Relaxed surfaces of Y2RuO6 (P21/c)

Miller indices refer to the conventional cell with roughly a = 5.4 Å, b = 5.8 Å, c = 8.9 Å, beta = 120.4°. A slab's termination, or an adsorbate's site, needn't be the most stable one. Unless it was free, the lattice is the bulk crystal's, which may come from another functional.

A (10-2) slab (48 O, 8 Ru and 16 Y atoms), relaxed in r2SCAN:
72
Lattice="5.8324 0 0 0 9.6534 0 0 0 30.7413" pbc="T T F"
O 0.588 1.257 7.782
O 2.327 6.084 7.783
O 3.887 3.582 8.227
O 4.86 8.409 8.227
Y 2.374 1.966 8.924
O 1.209 3.963 8.87
Y 0.541 6.793 8.926
O 1.707 8.79 8.869
Ru 5.826 0.087 8.982
Ru 2.921 4.914 8.983
O 4.214 1.025 9.458
O 4.534 5.852 9.459
Y 5.274 3.191 10.193
Y 3.474 8.019 10.193
O 0.831 1.37 10.336
O 2.084 6.198 10.336
O 3.131 3.783 10.636
O 5.617 8.609 10.636
O 0.333 4.438 11.775
O 2.583 9.265 11.775
O 4.862 2.076 12.344
O 3.886 6.903 12.344
Y 0.484 0.29 12.354
Y 2.431 5.118 12.355
O 1.607 2.448 13.044
O 1.309 7.275 13.044
Ru 0.037 3.414 13.357
Ru 2.879 8.241 13.358
O 4.233 4.415 13.564
O 4.515 9.243 13.565
Y 3.477 1.629 14.183
Y 5.27 6.455 14.183
O 0.991 4.8 14.334
O 1.925 9.627 14.334
O 5.46 2.529 14.937
O 3.287 7.356 14.938
O 2.544 2.933 15.804
O 0.371 7.76 15.804
O 3.907 0.662 16.407
O 4.841 5.489 16.407
Y 0.561 3.833 16.559
Y 2.354 8.661 16.558
O 1.316 1.047 17.177
O 1.599 5.873 17.176
Ru 2.953 2.048 17.384
Ru 5.795 6.874 17.384
O 4.523 3.014 17.698
O 4.225 7.841 17.697
Y 5.347 0.344 18.387
O 1.946 3.386 18.398
Y 3.401 5.172 18.387
O 0.97 8.212 18.397
O 3.249 1.024 18.966
O 5.499 5.851 18.966
O 0.215 1.679 20.105
O 2.701 6.507 20.106
O 3.748 4.092 20.406
O 5 8.918 20.405
Y 2.358 2.271 20.548
Y 0.558 7.097 20.548
O 1.298 4.437 21.283
O 1.617 9.264 21.283
Ru 0.005 0.548 21.758
Y 5.29 3.497 21.817
Ru 2.91 5.375 21.759
Y 3.458 8.323 21.816
O 4.125 1.499 21.871
O 4.623 6.325 21.873
O 0.971 1.88 22.514
O 1.944 6.707 22.515
O 3.504 4.205 22.959
O 5.243 9.032 22.959

A (001) slab (48 O, 8 Ru and 16 Y atoms), relaxed in r2SCAN with the first 24 atoms held:
72
Lattice="5.8324 0 0 0 10.6726 0 0 0 28.9335" pbc="T T F"
Ru 0 0 11.934
Ru 0 5.336 11.934
O 4.872 3.686 12.348
O 4.872 9.023 12.348
O 1.607 4.512 12.519
O 1.607 9.849 12.519
O 5.487 0.61 13.677
Y 0.553 2.684 13.712
O 5.487 5.947 13.677
Y 0.553 8.02 13.712
O 2.571 1.624 13.888
Y 3.469 4.887 13.853
O 2.571 6.96 13.888
Y 3.469 10.223 13.853
O 4.523 3.058 15.046
O 4.523 8.394 15.046
O 1.956 3.884 15.217
O 1.956 9.22 15.217
Ru 2.916 2.234 15.631
Ru 2.916 7.57 15.631
O 3.877 0.584 16.046
O 3.877 5.921 16.046
O 1.309 1.41 16.217
O 1.309 6.747 16.217
O 3.003 2.892 6.462
O 3 8.231 6.462
O 1.687 4.621 8.026
O 1.686 9.959 8.029
Ru 2.628 3.115 8.06
Ru 2.626 8.452 8.061
O 3.722 1.722 8.801
O 1.228 2.16 8.788
O 3.72 7.059 8.799
O 1.226 7.498 8.788
O 3.677 4.086 9.286
O 3.675 9.422 9.289
Y 2.367 0.451 9.962
Y 2.366 5.787 9.962
Y 5.238 2.66 10.158
O 0.382 4.684 10.232
Y 5.235 7.994 10.159
O 0.379 10.022 10.233
O 4.218 0.798 11.342
O 4.217 6.133 11.339
O 0.953 1.65 11.522
O 0.951 6.986 11.519
O 3.277 2.876 17.388
Y 2.368 4.915 17.351
O 3.274 8.165 17.368
O 0.168 9.28 17.42
Y 2.305 10.208 17.374
Y 5.27 1.865 17.542
Y 5.287 7.089 17.504
O 0.484 3.819 17.901
O 4.034 0.04 18.845
O 4.22 5.374 18.795
O 0.903 0.816 18.891
O 1.252 6.068 19.204
Ru 5.699 9.822 19.184
O 4.841 8.12 19.566
O 1.601 9.04 19.602
Ru 0.057 4.441 19.658
O 4.968 2.884 20.021
O 1.622 3.752 20.598
Y 3.182 5.448 20.7
Y 0.604 7.428 20.907
Y 3.302 9.531 20.924
Y 0.892 1.55 20.971
O 5.492 10.178 21.114
O 5.321 5.502 21.258
O 2.642 7.355 21.596
O 2.432 0.514 21.81

A (10-4) slab (72 O, 12 Ru and 24 Y atoms), relaxed in r2SCAN:
108
Lattice="5.8324 0 0 0 18.4262 0 0 0 27.138" pbc="T T F"
O 5.405 0.742 7.017
O 3.344 9.956 7.017
O 3.446 4.014 7.446
O 5.303 13.227 7.446
Y 5.207 3.079 7.846
Y 3.541 12.292 7.846
O 0.856 8.462 8.065
O 2.06 17.675 8.065
O 3.406 7.581 8.185
O 5.343 16.795 8.185
Ru 2.394 9.187 8.293
Ru 0.522 18.4 8.293
O 0.426 4.936 8.379
O 2.49 14.149 8.379
O 1.049 1.69 8.735
Y 2.599 5.417 8.678
O 1.867 10.904 8.735
Y 0.317 14.63 8.678
Y 4.984 7.886 9.896
Y 3.764 17.099 9.896
O 5.595 0.024 9.977
O 3.153 9.237 9.977
O 4.933 3.18 10.065
O 3.815 12.393 10.065
O 4.199 5.769 10.2
O 4.549 14.982 10.2
Ru 0.112 4.898 10.332
Ru 2.805 14.111 10.332
O 1.816 3.931 10.453
O 1.1 13.144 10.453
O 2.654 0.584 10.632
O 0.895 6.603 10.567
O 0.262 9.797 10.632
O 2.021 15.817 10.567
Y 0.676 1.838 11.027
Y 2.24 11.051 11.027
Y 3.542 3.834 11.964
Y 5.206 13.047 11.964
O 5.623 4.683 12.203
O 4.722 8.087 12.181
O 3.126 13.896 12.203
O 4.027 17.3 12.181
O 4.602 1.573 12.283
O 4.147 10.786 12.283
Ru 3.04 0.567 12.459
Ru 5.709 9.78 12.459
O 1.532 8.801 12.688
O 1.384 18.014 12.688
O 2.075 2.242 12.77
O 2.515 5.672 12.835
O 0.842 11.455 12.77
O 0.401 14.885 12.835
Y 0.446 6.659 13.071
Y 2.47 15.872 13.071
Y 3.363 8.569 14.066
Y 5.386 17.782 14.066
O 3.316 0.341 14.3
O 5.433 9.554 14.3
O 3.758 3.772 14.366
O 4.447 6.428 14.448
O 4.991 12.985 14.366
O 4.301 15.641 14.448
Ru 2.793 5.447 14.677
Ru 0.123 14.66 14.677
O 0.209 1.333 14.934
O 1.231 4.441 14.855
O 2.708 10.546 14.934
O 1.686 13.654 14.855
O 1.806 7.141 14.954
O 1.11 16.354 14.954
Y 2.29 2.181 15.172
Y 0.627 11.394 15.172
Y 5.156 4.175 16.11
Y 3.593 13.388 16.11
O 3.18 5.43 16.504
O 5.569 14.643 16.504
O 3.814 8.624 16.569
O 4.935 17.837 16.569
O 4.016 2.082 16.684
O 4.733 11.295 16.684
Ru 5.72 1.116 16.806
Ru 3.029 10.329 16.806
O 1.631 0.243 16.936
O 1.285 9.457 16.936
O 0.899 2.833 17.073
O 2.018 12.046 17.073
O 0.24 5.987 17.16
Y 2.071 7.339 17.239
O 2.676 15.2 17.16
Y 0.845 16.552 17.239
O 4.784 4.323 18.403
O 3.964 13.536 18.403
Y 3.232 0.593 18.457
Y 5.517 9.806 18.457
O 5.405 1.077 18.757
Ru 5.314 6.039 18.844
O 3.344 10.29 18.757
Ru 3.435 15.252 18.844
O 0.493 7.644 18.95
O 2.423 16.857 18.95
O 3.777 6.765 19.071
O 4.972 15.978 19.071
Y 0.626 2.934 19.291
Y 2.291 12.147 19.291
O 2.385 1.995 19.691
O 0.531 11.208 19.691
O 0.431 5.27 20.12
O 2.485 14.483 20.12

A (011) slab (72 O, 12 Ru and 24 Y atoms), relaxed in r2SCAN:
108
Lattice="10.4249 0 0 -4.5745 9.6425 0 0 0 27.7082" pbc="T T F"
O 2.445 1.087 7.726
O 0.158 5.909 7.726
O 5.514 2.088 7.999
Y -0.419 3.697 8.025
O 3.226 6.909 7.999
Y -2.706 8.518 8.025
O 7.835 0.477 8.321
O 7.887 3.319 8.303
O 5.547 5.298 8.321
O 5.599 8.14 8.303
O -0.011 1.612 8.432
O -2.298 6.433 8.432
O 1.83 3.626 8.77
O -0.457 8.448 8.77
Y 4.195 3.58 9
Y 1.907 8.401 9
Ru 6.924 1.854 9.07
Ru 4.637 6.675 9.07
Ru 1.726 1.726 9.282
Ru -0.561 6.547 9.282
O -0.701 4.684 9.893
O -2.989 9.505 9.893
Y 9.629 0.2 10.041
Y 7.342 5.022 10.041
O 5.884 0.504 10.209
O 3.338 1.927 10.209
O 3.596 5.325 10.209
O 1.051 6.748 10.21
O 5.985 3.233 10.285
O 3.698 8.054 10.285
O 8.143 1.859 10.539
O 5.856 6.68 10.54
O 0.744 2.239 10.865
Y 1.509 4.621 10.88
O -1.544 7.06 10.865
Y -0.779 9.442 10.88
Y 6.7 2.14 12.244
Y 4.413 6.961 12.244
O 7.402 4.562 12.257
O 5.115 9.383 12.257
O 2.256 0.241 12.515
O -0.031 5.063 12.515
O 2.217 3.605 12.847
O -0.07 8.426 12.847
O 4.536 1.519 12.932
O 2.249 6.34 12.932
O 7.113 0.021 12.986
O 4.826 4.843 12.986
Y 0.812 1.849 13.185
Y -1.475 6.67 13.185
O 8.882 2.072 13.389
O 6.595 6.893 13.388
Ru 3.561 0.177 13.854
Ru 8.773 0.177 13.854
Ru 1.274 4.999 13.854
Ru 6.486 4.999 13.854
O 6.378 3.104 14.32
O 4.091 7.925 14.32
Y 4.023 3.327 14.523
Y 1.735 8.148 14.523
O 0.009 0.333 14.722
O -2.278 5.154 14.722
O 0.299 3.657 14.777
O -1.989 8.478 14.777
O 2.617 1.571 14.862
O 0.33 6.392 14.862
O 4.866 0.113 15.194
O 2.578 4.934 15.194
O 7.857 0.614 15.451
Y 8.56 3.036 15.464
O 5.57 5.435 15.451
Y 6.272 7.857 15.464
Y 3.326 0.555 16.828
O 4.091 2.937 16.843
Y 1.039 5.376 16.828
O 1.804 7.758 16.843
O 7.117 3.317 17.169
O 4.829 8.138 17.169
O 9.275 1.943 17.423
O 6.987 6.764 17.423
O 1.497 3.249 17.499
O -1.049 4.672 17.499
O -0.79 8.07 17.499
O -3.336 9.493 17.499
Y 7.918 0.154 17.667
Y 5.631 4.975 17.667
O 5.536 0.492 17.815
O 3.249 5.313 17.815
Ru 3.109 3.45 18.426
Ru 0.821 8.271 18.426
Ru 8.336 3.322 18.638
Ru 6.049 8.143 18.638
Y 0.64 1.596 18.708
Y -1.647 6.417 18.709
O 3.005 1.549 18.938
O 0.717 6.371 18.938
O 4.846 3.564 19.276
O 2.559 8.385 19.276
O 7.373 1.857 19.405
O 7.425 4.699 19.387
O 5.086 6.678 19.405
O 5.138 9.52 19.387
Y 5.254 1.479 19.683
O -0.679 3.088 19.709
Y 2.966 6.3 19.683
O -2.966 7.909 19.709
O 2.389 4.088 19.982
O 0.102 8.91 19.982

A (001) slab (96 O, 16 Ru and 32 Y atoms), relaxed in r2SCAN with the first 48 atoms held:
144
Lattice="10.6726 0 0 0 11.6648 0 0 0 28.9335" pbc="T T F"
Ru 0 0 11.934
Ru 5.336 0 11.934
Ru 0 5.832 11.934
Ru 5.336 5.832 11.934
O 3.686 0.96 12.348
O 9.023 0.96 12.348
O 3.686 6.793 12.348
O 9.023 6.793 12.348
O 4.512 4.225 12.519
O 9.849 4.225 12.519
O 4.512 10.058 12.519
O 9.849 10.058 12.519
O 0.61 0.345 13.677
O 5.947 0.345 13.677
Y 2.684 5.28 13.712
Y 8.02 5.28 13.712
O 0.61 6.178 13.677
O 5.947 6.178 13.677
Y 2.684 11.112 13.712
Y 8.02 11.112 13.712
Y 4.887 2.363 13.853
Y 10.223 2.363 13.853
O 1.624 3.261 13.888
O 6.96 3.261 13.888
Y 4.887 8.196 13.853
Y 10.223 8.196 13.853
O 1.624 9.094 13.888
O 6.96 9.094 13.888
O 3.058 1.309 15.046
O 8.394 1.309 15.046
O 3.058 7.142 15.046
O 8.394 7.142 15.046
O 3.884 3.877 15.217
O 9.22 3.877 15.217
O 3.884 9.709 15.217
O 9.22 9.709 15.217
Ru 2.234 2.916 15.631
Ru 7.57 2.916 15.631
Ru 2.234 8.749 15.631
Ru 7.57 8.749 15.631
O 0.584 1.956 16.046
O 5.921 1.956 16.046
O 0.584 7.788 16.046
O 5.921 7.788 16.046
O 1.41 4.523 16.217
O 6.747 4.523 16.217
O 1.41 10.356 16.217
O 6.747 10.356 16.217
O 2.892 2.832 6.461
O 8.227 2.833 6.461
O 2.89 8.665 6.461
O 8.228 8.665 6.461
O 4.622 4.145 8.027
O 9.957 4.145 8.027
O 4.621 9.978 8.027
O 9.958 9.977 8.027
Ru 3.115 3.205 8.06
Ru 8.45 3.205 8.06
Ru 3.114 9.037 8.06
Ru 8.451 9.037 8.06
O 1.722 2.111 8.799
O 7.058 2.111 8.8
O 2.16 4.605 8.787
O 7.496 4.605 8.788
O 1.722 7.944 8.8
O 7.058 7.944 8.799
O 2.16 10.438 8.788
O 7.496 10.438 8.787
O 4.086 2.155 9.285
O 9.422 2.155 9.285
O 4.086 7.987 9.284
O 9.422 7.987 9.285
Y 0.449 3.466 9.961
Y 5.786 3.466 9.962
Y 0.449 9.298 9.962
Y 5.786 9.298 9.961
Y 2.658 0.596 10.158
Y 7.995 0.595 10.158
O 4.685 5.452 10.233
O 10.02 5.451 10.233
Y 2.659 6.428 10.158
Y 7.995 6.428 10.158
O 4.684 11.284 10.233
O 10.021 11.284 10.233
O 0.797 1.615 11.34
O 6.133 1.614 11.34
O 0.797 7.447 11.34
O 6.133 7.447 11.34
O 1.649 4.88 11.52
O 6.986 4.88 11.52
O 1.65 10.713 11.52
O 6.985 10.712 11.52
Y 10.238 3.51 17.313
Y 4.901 9.342 17.313
O 2.857 2.569 17.394
O 8.177 2.562 17.377
Y 4.887 3.498 17.396
O 2.841 8.395 17.377
O 8.193 8.402 17.394
Y 10.223 9.331 17.396
Y 1.859 0.536 17.493
O 3.88 5.591 17.548
Y 7.195 6.369 17.493
O 9.216 11.424 17.548
Y 7.094 0.564 17.582
Y 1.758 6.397 17.582
O 9.188 5.41 17.834
O 3.852 11.242 17.834
O 0.184 1.785 18.703
O 5.521 7.617 18.703
O 6.13 4.867 18.837
O 0.793 10.699 18.837
O 5.252 1.666 18.927
O 10.589 7.498 18.927
O 0.825 4.765 19.163
O 6.161 10.598 19.163
Ru 9.842 0.149 19.283
Ru 4.506 5.981 19.283
Ru 9.819 5.815 19.603
Ru 4.482 11.647 19.603
O 8.227 1.056 19.673
O 2.891 6.888 19.673
O 3.741 4.366 19.914
O 9.077 10.199 19.914
O 2.825 0.827 20.053
O 8.162 6.659 20.053
O 9.158 4.099 20.395
O 3.822 9.932 20.395
Y 0.209 2.676 20.691
Y 5.545 8.508 20.691
Y 7.002 4.735 20.839
Y 1.666 10.567 20.839
Y 1.964 5.434 21.006
Y 7.3 11.266 21.006
O 10.644 0.539 21.066
Y 4.131 2.543 21.074
O 5.308 6.371 21.066
Y 9.467 8.375 21.074
O 5.263 0.42 21.322
O 10.599 6.253 21.322
O 1.978 3.376 21.689
O 7.314 9.208 21.689
O 5.871 3.359 21.86
O 0.534 9.191 21.86
